Relaxed surfaces of Si5N4O4 (Pmc21)

Miller indices refer to the conventional cell with roughly a = 11.5 Å, b = 5.5 Å, c = 4.9 Å. A slab's termination, or an adsorbate's site, needn't be the most stable one. Unless it was free, the lattice is the bulk crystal's, which may come from another functional.

A (010) slab (16 N, 16 O and 20 Si atoms), relaxed in r2SCAN:
52
Lattice="4.8732 0 0 0 11.5192 0 0 0 23.4529" pbc="T T F"
N 4.224 2.529 6.908
O 1.389 4.441 6.931
O 1.389 7.079 6.931
N 4.224 8.99 6.908
Si 0.838 2.977 7.292
Si 0.838 8.543 7.292
O 3.563 0 7.826
Si 1.669 5.76 7.836
Si 3.502 1.602 8.093
Si 3.502 9.917 8.093
N 1.83 2.064 8.317
O 3.189 5.76 8.34
N 1.83 9.455 8.317
O 0.733 5.76 9.164
N 4.252 1.904 9.672
Si 4.068 5.76 9.698
N 4.252 9.615 9.672
Si 1.06 1.573 9.811
Si 1.06 9.946 9.811
O 1.361 0 10.07
O 3.772 4.451 10.581
O 3.772 7.069 10.581
Si 3.512 2.868 10.891
Si 3.512 8.651 10.891
N 1.826 2.515 11.043
N 1.826 9.004 11.043
N 4.263 2.515 12.409
N 4.263 9.004 12.409
Si 1.075 2.868 12.562
Si 1.075 8.651 12.562
O 1.335 4.451 12.872
O 1.335 7.069 12.872
O 3.798 0 13.383
Si 3.497 1.573 13.641
Si 3.497 9.946 13.641
N 1.815 1.904 13.78
Si 1.632 5.76 13.755
N 1.815 9.615 13.78
O 3.169 5.76 14.289
N 4.266 2.064 15.136
O 0.752 5.76 15.113
N 4.266 9.455 15.136
Si 1.066 1.602 15.36
Si 1.066 9.917 15.36
O 1.127 0 15.627
Si 4.106 5.76 15.617
Si 3.274 2.977 16.161
Si 3.274 8.543 16.161
N 1.788 2.529 16.545
O 3.826 4.441 16.522
O 3.826 7.079 16.522
N 1.788 8.99 16.545
